Relaxed point defects in InSn4Cu9Mg2Te16 (P-4)

Each is one defect in a periodic cell, named by the atoms that it adds and removes. Nearby atoms may have rearranged, and its site needn't be the most stable one. Unless it was free, the lattice is the bulk crystal's, which may come from another functional.

One interstitial H atom (Cu18HIn2Mg4Sn8Te32), relaxed in r2SCAN with the lattice free:
65
Lattice="-6.2115 -6.2095 -0.0005 -0.0045 12.4235 0.0001 0.0092 -31.0589 -24.7428" pbc="T T T"
Te -4.701 -29.546 -22.957
Te -1.547 -26.365 -22.961
Te -4.672 -23.327 -22.97
Te -1.538 -20.189 -22.971
Cu -0.003 -21.74 -21.577
Cu -3.062 -18.605 -21.606
Cu -0.055 -15.583 -21.636
Cu -3.13 -24.856 -21.55
Te -4.752 -20.125 -20.381
Te -4.56 -26.529 -20.229
Te -1.652 -23.199 -20.239
Te -1.647 -16.99 -20.205
H -3.927 -21.006 -19.094
Sn -6.199 -24.878 -18.653
Cu -3.12 -15.543 -18.643
Sn -0.096 -12.351 -18.521
Cu -2.808 -22.031 -18.299
Te -4.528 -23.34 -16.959
Te -1.701 -20.172 -16.967
Te -4.459 -17.054 -17.014
Te -1.777 -14.035 -17.013
Cu -3.132 -18.62 -15.458
Cu -3.105 -12.469 -15.458
Mg -6.194 -15.541 -15.433
Mg -0.024 -15.526 -15.437
Te -4.667 -20.009 -13.931
Te -1.559 -17.277 -13.92
Te -4.665 -13.802 -13.904
Te -1.552 -11.077 -13.938
Cu -0.007 -12.436 -12.35
Sn -3.111 -9.334 -12.355
Sn -3.111 -15.543 -12.325
Cu -0.014 -6.221 -12.341
Te -4.859 -17.103 -10.77
Te -1.363 -13.982 -10.77
Te -4.855 -10.88 -10.78
Te -1.374 -7.78 -10.78
Mg -3.112 -12.429 -9.243
Cu -0.014 -9.334 -9.232
Mg -3.116 -6.233 -9.242
Cu -0.002 -3.116 -9.231
Te -4.659 -14.166 -7.721
Te -1.573 -10.702 -7.702
Te -4.655 -7.959 -7.701
Te -1.569 -4.496 -7.722
Cu -3.116 -3.119 -6.15
Cu -3.114 -9.331 -6.116
Sn -0.008 -6.225 -6.139
Sn -0.01 -0.014 -6.131
Te -4.559 -4.577 -4.571
Te -1.673 -1.661 -4.572
Te -4.575 1.624 -4.554
Te -1.663 4.564 -4.554
Cu -0.019 -3.118 -3.254
Cu -0.002 3.093 -3.257
Cu -3.115 -6.216 -3.222
Cu -3.118 -0.021 -3.226
Te -1.541 1.525 -1.87
Te -4.694 4.66 -1.866
Te -4.682 -1.561 -1.848
Te -1.555 7.749 -1.843
In -0.009 -0.011 -0.068
Sn -3.117 -3.116 -0.038
Sn -3.119 3.088 -0.043
In -0.013 6.196 -0.048
